Relaxed structures from a DFT study of an adlayer of OH on Si-terminated MnP-type RhSi(011) (axes b < a < c)

They can include metastable forms and reference structures, such as a clean host or a free molecule. Learned potentials proposed many of the starting structures, and made any amorphous part.

A slab (H22O22Rh48Si48), relaxed in rev-vdW-DF2 with the first 48 atoms held:
140
Lattice="13.2151 0 0 -5.5688 11.9845 0 0 0 22.5" pbc="T T F"
Si 12.645 1.027 6
Si 5.431 1.414 6
Si 7.949 4.023 6
Si 0.735 4.41 6
Si 3.253 7.019 6
Si 9.255 7.406 6
Si -1.443 10.016 6
Si 4.559 10.403 6
Rh 10.353 0.718 6.726
Rh 1.421 2.201 6.726
Rh 5.657 3.714 6.726
Rh 9.94 5.197 6.726
Rh 0.961 6.71 6.726
Rh 5.244 8.194 6.726
Rh -3.735 9.707 6.726
Rh 0.548 11.19 6.726
Rh 3.475 0.243 6.992
Rh 7.711 1.756 6.992
Rh -1.221 3.239 6.992
Rh 3.015 4.752 6.992
Rh 7.298 6.235 6.992
Rh -1.681 7.748 6.992
Rh 2.602 9.231 6.992
Rh 6.838 10.744 6.992
Si 3.701 2.543 7.718
Si 9.702 2.93 7.718
Si -0.995 5.539 7.718
Si 5.006 5.926 7.718
Si 7.524 8.535 7.718
Si 0.31 8.922 7.718
Si 2.828 11.531 7.718
Si -4.386 11.918 7.718
Si 0.161 2.173 8.795
Si 6.162 2.559 8.795
Si 8.68 5.169 8.795
Si 1.466 5.556 8.795
Si 3.984 8.165 8.795
Si -3.23 8.552 8.795
Si -0.712 11.161 8.795
Si 5.289 11.548 8.795
Rh 6.848 0.35 9.521
Rh 11.084 1.863 9.521
Rh 2.152 3.346 9.521
Rh 6.388 4.859 9.521
Rh -2.544 6.343 9.521
Rh 1.692 7.856 9.521
Rh 5.975 9.339 9.521
Rh -3.004 10.852 9.521
Rh 8.439 2.925 9.731
Rh 7.546 11.877 9.746
Rh 4.226 1.41 9.816
Rh -0.486 4.367 9.785
Rh 3.722 5.903 9.751
Rh 8.048 7.384 9.757
Rh -0.961 8.891 9.763
Rh 3.349 10.384 9.788
Si 9.099 0.755 10.459
Si 1.915 1.08 10.466
Si 4.384 3.758 10.525
Si 10.462 4.097 10.539
Si -0.258 6.702 10.504
Si 5.758 7.056 10.512
Si 8.234 9.711 10.512
Si 1.069 10.06 10.559
Si 4.744 9.289 11.521
Si 5.57 0.324 11.554
Si 11.629 0.689 11.602
Si 6.996 3.721 11.615
Si 9.417 6.282 11.641
Si 2.297 6.734 11.608
Si -2.373 9.66 11.63
Si 0.771 3.361 11.679
Rh 7.523 1.401 12.173
Rh 11.666 2.886 12.242
Rh 7.131 6.025 12.235
Rh -1.858 7.433 12.213
Rh 6.663 10.436 12.169
Rh -2.281 11.981 12.185
Rh 2.79 4.387 12.284
Rh 2.461 8.989 12.327
Rh 4.092 11.534 12.293
Rh 0.728 1.121 12.399
Rh 4.968 2.509 12.364
Rh 9.204 4.107 12.436
Rh 8.774 8.581 12.448
Rh 0.325 5.814 12.494
Rh 4.704 7.19 12.541
Rh -0.057 10.229 12.56
Si 2.69 2.143 13.21
Si 6.681 8.121 13.63
Si 0.905 7.784 13.667
Si 1.094 11.928 13.909
Si 10.446 2.195 14.142
H -1.095 4.166 14.068
O 10.103 0.51 14.169
O 5.56 3.482 14.219
Si 6.283 5.052 14.208
O 5.995 9.644 14.195
Si -4.025 10.084 14.215
O 8.843 2.752 14.302
O 2.721 4.89 14.336
O 3.356 9.28 14.259
H 4.976 9.577 14.267
O -2.628 11.069 14.291
O -0.164 8.882 14.446
O -2.184 7.123 14.541
O -0.656 4.926 14.553
H 4.035 5.436 14.612
O 4.941 5.97 14.622
H -1.795 10.623 14.551
O -5.072 11.321 14.648
H 9.286 0.268 14.714
H 4.73 0.918 14.685
H -0.999 8.393 14.662
H 7.205 11.023 14.69
H 5.931 2.798 14.819
H 2.063 6.251 14.842
H 3.067 8.539 14.84
H 2.674 10.522 14.759
O 2.729 2.173 14.899
H 8.477 3.421 14.942
H 2.579 4.093 14.889
H -2.864 7.757 14.941
O 5.628 0.695 15.001
O 1.667 7.172 15.036
O 2.257 11.442 14.982
O 7.159 7.593 15.21
H 2.19 1.468 15.306
O 7.343 4.728 15.472
Si -1.585 5.892 15.521
O -3.762 9.037 15.52
O 10.992 2.494 15.716
H 7.947 5.458 15.703
H 8.63 8.498 15.674
H 11.926 2.277 15.877
H 6.448 7.706 15.871
O 10.332 5.142 16.154
H 10.476 4.176 16.3
H 0.261 6.83 16.347
O -0.624 6.531 16.66

A slab (H22O22Rh48Si48), relaxed in rev-vdW-DF2 with the first 48 atoms held:
140
Lattice="13.2151 0 0 -5.5688 11.9845 0 0 0 22.5" pbc="T T F"
Si 12.645 1.027 6
Si 5.431 1.414 6
Si 7.949 4.023 6
Si 0.735 4.41 6
Si 3.253 7.019 6
Si 9.255 7.406 6
Si -1.443 10.016 6
Si 4.559 10.403 6
Rh 10.353 0.718 6.726
Rh 1.421 2.201 6.726
Rh 5.657 3.714 6.726
Rh 9.94 5.197 6.726
Rh 0.961 6.71 6.726
Rh 5.244 8.194 6.726
Rh -3.735 9.707 6.726
Rh 0.548 11.19 6.726
Rh 3.475 0.243 6.992
Rh 7.711 1.756 6.992
Rh -1.221 3.239 6.992
Rh 3.015 4.752 6.992
Rh 7.298 6.235 6.992
Rh -1.681 7.748 6.992
Rh 2.602 9.231 6.992
Rh 6.838 10.744 6.992
Si 3.701 2.543 7.718
Si 9.702 2.93 7.718
Si -0.995 5.539 7.718
Si 5.006 5.926 7.718
Si 7.524 8.535 7.718
Si 0.31 8.922 7.718
Si 2.828 11.531 7.718
Si -4.386 11.918 7.718
Si 0.161 2.173 8.795
Si 6.162 2.559 8.795
Si 8.68 5.169 8.795
Si 1.466 5.556 8.795
Si 3.984 8.165 8.795
Si -3.23 8.552 8.795
Si -0.712 11.161 8.795
Si 5.289 11.548 8.795
Rh 6.848 0.35 9.521
Rh 11.084 1.863 9.521
Rh 2.152 3.346 9.521
Rh 6.388 4.859 9.521
Rh -2.544 6.343 9.521
Rh 1.692 7.856 9.521
Rh 5.975 9.339 9.521
Rh -3.004 10.852 9.521
Rh 3.731 5.907 9.74
Rh -0.958 8.913 9.729
Rh 4.215 1.407 9.775
Rh 8.45 2.954 9.793
Rh -0.462 4.399 9.844
Rh 8.037 7.364 9.767
Rh 3.343 10.377 9.786
Rh 7.57 11.882 9.801
Si 9.097 0.746 10.445
Si 4.412 3.743 10.425
Si 10.479 4.093 10.528
Si -0.254 6.739 10.457
Si 5.753 7.057 10.531
Si 1.925 1.081 10.558
Si 8.282 9.655 10.584
Si 1.074 10.034 10.55
Si 5.485 0.37 11.544
Si 4.662 9.263 11.528
Si 11.676 0.663 11.622
Si 0.818 3.282 11.614
Si 6.901 3.704 11.588
Si 9.407 6.324 11.613
Si 2.291 6.63 11.608
Si -2.413 9.73 11.632
Rh 2.849 4.368 12.101
Rh 3.184 0.005 12.233
Rh 7.524 1.334 12.181
Rh -1.713 7.475 12.184
Rh 6.657 10.363 12.166
Rh 4.952 2.554 12.294
Rh 11.603 2.869 12.281
Rh 7.059 6.023 12.288
Rh 2.325 8.847 12.315
Rh 4.122 11.481 12.253
Rh 9.114 4.112 12.392
Rh 0.337 5.59 12.359
Rh 4.631 7.188 12.527
Rh -0.17 10.19 12.491
Rh 0.722 1.164 12.58
Rh 8.852 8.593 12.635
Si 0.211 8.022 13.586
O -1.251 4.71 13.715
Si 6.702 8.095 13.675
Si -3.812 10.7 13.726
Si 1.041 11.778 13.831
Si 10.34 1.94 14.026
O 8.621 2.266 13.97
O 5.479 3.427 14.177
O 2.438 3.876 14.243
Si 6.045 5.044 14.17
Si -2.369 6.177 14.18
O 6.017 9.634 14.222
O 10.202 0.254 14.255
O 3.199 9.026 14.28
H 5.021 9.568 14.293
Si 1.645 2.332 14.418
O 9.656 4.913 14.419
O 0.908 6.641 14.401
H -0.807 4.271 14.479
H 1.814 4.591 14.5
O -5.078 11.583 14.485
O 4.602 5.825 14.609
O -3.463 7.514 14.574
H 7.268 11.126 14.566
H 4.746 0.826 14.736
H 2.58 10.297 14.699
H 9.363 0.005 14.75
H 8.191 2.58 14.789
H 5.745 2.719 14.809
H 3.885 5.169 14.759
H 8.77 5.157 14.791
H 2.99 8.238 14.816
O 5.708 0.733 14.91
O 2.201 11.246 14.901
O -0.336 8.884 14.987
H -2.081 9.945 15.021
H 0.208 6.381 15.074
O -2.887 10.502 15.113
H 8.988 7.411 15.184
O 2.819 1.54 15.291
O 7.077 7.628 15.311
O 0.427 2.918 15.403
H 2.655 0.589 15.473
O 7.062 4.954 15.512
H 0.358 9.37 15.474
H -0.379 2.384 15.563
O 10.77 2.442 15.564
O -1.474 6.241 15.638
H 10.614 3.401 15.683
H 7.108 5.86 15.897
H 6.809 8.333 15.928
H -1.635 7.082 16.102

A slab (H22O22Rh48Si48), relaxed in rev-vdW-DF2 with the first 48 atoms held:
140
Lattice="13.2151 0 0 -5.5688 11.9845 0 0 0 22.5" pbc="T T F"
Si 12.645 1.027 6
Si 5.431 1.414 6
Si 7.949 4.023 6
Si 0.735 4.41 6
Si 3.253 7.019 6
Si 9.255 7.406 6
Si -1.443 10.016 6
Si 4.559 10.403 6
Rh 10.353 0.718 6.726
Rh 1.421 2.201 6.726
Rh 5.657 3.714 6.726
Rh 9.94 5.197 6.726
Rh 0.961 6.71 6.726
Rh 5.244 8.194 6.726
Rh -3.735 9.707 6.726
Rh 0.548 11.19 6.726
Rh 3.475 0.243 6.992
Rh 7.711 1.756 6.992
Rh -1.221 3.239 6.992
Rh 3.015 4.752 6.992
Rh 7.298 6.235 6.992
Rh -1.681 7.748 6.992
Rh 2.602 9.231 6.992
Rh 6.838 10.744 6.992
Si 3.701 2.543 7.718
Si 9.702 2.93 7.718
Si -0.995 5.539 7.718
Si 5.006 5.926 7.718
Si 7.524 8.535 7.718
Si 0.31 8.922 7.718
Si 2.828 11.531 7.718
Si -4.386 11.918 7.718
Si 0.161 2.173 8.795
Si 6.162 2.559 8.795
Si 8.68 5.169 8.795
Si 1.466 5.556 8.795
Si 3.984 8.165 8.795
Si -3.23 8.552 8.795
Si -0.712 11.161 8.795
Si 5.289 11.548 8.795
Rh 6.848 0.35 9.521
Rh 11.084 1.863 9.521
Rh 2.152 3.346 9.521
Rh 6.388 4.859 9.521
Rh -2.544 6.343 9.521
Rh 1.692 7.856 9.521
Rh 5.975 9.339 9.521
Rh -3.004 10.852 9.521
Rh 8.432 2.918 9.728
Rh 3.723 5.911 9.742
Rh 7.548 11.878 9.741
Rh 4.223 1.403 9.806
Rh -0.484 4.368 9.777
Rh 8.053 7.389 9.784
Rh -0.959 8.896 9.76
Rh 3.356 10.389 9.795
Si 9.1 0.753 10.468
Si 1.92 1.071 10.456
Si 4.389 3.756 10.52
Si 10.47 4.085 10.524
Si -0.257 6.701 10.496
Si 5.77 7.044 10.476
Si 8.237 9.717 10.505
Si 1.065 10.058 10.574
Si 5.547 0.315 11.557
Si 11.627 0.692 11.595
Si 6.952 3.677 11.597
Si 9.389 6.247 11.626
Si 2.259 6.785 11.604
Si 4.764 9.322 11.55
Si -2.392 9.657 11.612
Si 0.794 3.452 11.689
Rh 3.238 0.003 12.21
Rh 7.524 1.385 12.196
Rh 11.694 2.892 12.23
Rh 7.063 5.946 12.244
Rh -1.852 7.432 12.171
Rh 6.784 10.5 12.216
Rh 2.843 4.491 12.258
Rh 2.455 9.03 12.338
Rh 4.133 11.53 12.3
Rh 0.691 1.074 12.404
Rh 4.934 2.485 12.364
Rh 9.19 4.085 12.393
Rh 4.621 7.166 12.422
Rh 8.742 8.435 12.352
Rh 0.317 5.845 12.51
Rh -0.105 10.214 12.566
Si 2.615 2.263 13.188
Si 6.639 7.952 13.594
Si 0.795 7.881 13.666
Si -4.366 11.229 13.933
Si 1.061 11.866 13.905
O 8.691 2.465 14.038
Si 10.392 2.136 14.051
H -1.028 4.112 14.115
O 10.206 0.429 14.237
O 5.543 3.447 14.204
O -4.122 9.524 14.245
H 5.068 9.502 14.241
O 6.083 9.502 14.165
Si 6.344 4.974 14.292
O 2.855 5.106 14.266
O 3.383 9.292 14.27
O -2.703 11.562 14.418
O -2.318 7.054 14.468
O -0.328 8.902 14.484
O -0.64 4.916 14.569
H -3.289 7.147 14.554
H -1.201 8.467 14.638
H 9.332 0.194 14.698
H 8.274 3.137 14.669
H 2.712 10.505 14.721
H -2.262 10.742 14.718
H 4.652 0.638 14.768
H 2.656 4.309 14.806
H 2.078 6.393 14.783
H 3.041 8.571 14.847
O 2.58 2.438 14.86
H 5.722 2.747 14.873
H 4.282 5.584 14.866
H 8.469 9.112 14.896
O 2.285 11.442 14.936
O 5.609 0.686 14.97
O 1.595 7.268 15.019
O 5.221 5.894 15.103
O 7.448 7.552 15.076
H 7.088 11.804 15.185
H 1.938 1.869 15.327
O -5.158 11.782 15.301
O 7.543 4.463 15.368
Si -1.625 5.875 15.48
O 10.825 2.561 15.644
H 8.263 5.08 15.612
H 6.87 7.627 15.861
H 10.421 4.128 16.149
O 10.3 5.118 16.123
H 10.68 1.868 16.312
H 0.196 6.897 16.265
O -0.705 6.634 16.57

A slab (H22O22Rh48Si48), relaxed in rev-vdW-DF2 with the first 48 atoms held:
140
Lattice="13.2151 0 0 -5.5688 11.9845 0 0 0 22.5" pbc="T T F"
Si 12.645 1.027 6
Si 5.431 1.414 6
Si 7.949 4.023 6
Si 0.735 4.41 6
Si 3.253 7.019 6
Si 9.255 7.406 6
Si -1.443 10.016 6
Si 4.559 10.403 6
Rh 10.353 0.718 6.726
Rh 1.421 2.201 6.726
Rh 5.657 3.714 6.726
Rh 9.94 5.197 6.726
Rh 0.961 6.71 6.726
Rh 5.244 8.194 6.726
Rh -3.735 9.707 6.726
Rh 0.548 11.19 6.726
Rh 3.475 0.243 6.992
Rh 7.711 1.756 6.992
Rh -1.221 3.239 6.992
Rh 3.015 4.752 6.992
Rh 7.298 6.235 6.992
Rh -1.681 7.748 6.992
Rh 2.602 9.231 6.992
Rh 6.838 10.744 6.992
Si 3.701 2.543 7.718
Si 9.702 2.93 7.718
Si -0.995 5.539 7.718
Si 5.006 5.926 7.718
Si 7.524 8.535 7.718
Si 0.31 8.922 7.718
Si 2.828 11.531 7.718
Si -4.386 11.918 7.718
Si 0.161 2.173 8.795
Si 6.162 2.559 8.795
Si 8.68 5.169 8.795
Si 1.466 5.556 8.795
Si 3.984 8.165 8.795
Si -3.23 8.552 8.795
Si -0.712 11.161 8.795
Si 5.289 11.548 8.795
Rh 6.848 0.35 9.521
Rh 11.084 1.863 9.521
Rh 2.152 3.346 9.521
Rh 6.388 4.859 9.521
Rh -2.544 6.343 9.521
Rh 1.692 7.856 9.521
Rh 5.975 9.339 9.521
Rh -3.004 10.852 9.521
Rh 3.73 5.899 9.743
Rh -0.965 8.899 9.716
Rh 4.229 1.417 9.788
Rh 8.451 2.955 9.8
Rh -0.463 4.399 9.834
Rh 8.038 7.366 9.767
Rh 3.339 10.381 9.795
Rh 7.558 11.882 9.789
Si 9.082 0.747 10.46
Si 1.926 1.08 10.507
Si 4.438 3.741 10.467
Si 10.48 4.082 10.522
Si -0.246 6.73 10.455
Si 5.748 7.055 10.524
Si 8.267 9.66 10.563
Si 1.055 10.046 10.556
Si 4.663 9.274 11.521
Si 5.563 0.389 11.563
Si 11.635 0.673 11.614
Si 0.818 3.306 11.623
Si 6.896 3.701 11.598
Si 9.399 6.326 11.602
Si 2.277 6.629 11.609
Si -2.374 9.7 11.629
Rh 2.857 4.388 12.113
Rh 7.574 1.38 12.206
Rh -1.716 7.46 12.163
Rh 6.659 10.387 12.153
Rh -2.393 11.948 12.219
Rh 11.616 2.877 12.276
Rh 7.065 6.034 12.278
Rh 2.328 8.844 12.313
Rh 4.106 11.49 12.281
Rh 4.987 2.574 12.359
Rh 9.111 4.1 12.389
Rh 0.327 5.579 12.372
Rh 0.71 1.141 12.487
Rh 4.629 7.195 12.518
Rh -0.124 10.225 12.526
Rh 8.841 8.586 12.598
Si 0.234 7.996 13.537
Si 6.693 8.12 13.647
Si -3.878 10.637 13.727
O -1.294 4.748 13.788
Si 1.241 11.789 13.811
O 3.558 1.42 13.922
Si 10.501 1.968 14.159
Si 2.02 2.086 14.174
Si 6.055 5.082 14.175
Si -2.367 6.215 14.185
O 5.976 9.646 14.198
O 10.201 0.278 14.252
O 5.564 3.439 14.259
O 2.448 3.768 14.256
O 3.216 8.947 14.284
H 4.981 9.546 14.268
O 9.586 5.015 14.391
O 0.907 6.671 14.436
H 1.696 4.34 14.52
O -3.454 7.577 14.546
H 4.261 1.109 14.577
H -1.169 4.173 14.58
O 4.564 5.8 14.55
H 7.216 11.055 14.556
O -5.096 11.443 14.615
O 8.939 2.401 14.672
H 6.158 2.788 14.691
H 3.853 5.138 14.705
H 8.711 5.352 14.703
H 9.385 0.048 14.783
H 3.001 8.138 14.787
H 2.627 10.202 14.774
O 5.79 0.66 14.94
O -0.325 8.96 14.876
H -2.021 9.915 14.851
H 8.925 3.333 14.976
O -2.814 10.479 14.994
O 2.231 11.138 15
H 0.193 6.427 15.098
H 9.013 7.5 15.18
O 7.094 7.711 15.298
O 11.508 2.405 15.433
H 0.394 9.402 15.37
O 7.038 5.097 15.537
O 1.533 1.818 15.717
O -1.501 6.326 15.658
H 5.983 0.364 15.848
H 0.977 1.012 15.769
H 7.084 6.032 15.851
H 6.82 8.438 15.887
H -1.689 7.176 16.095
H 11.12 2.407 16.326
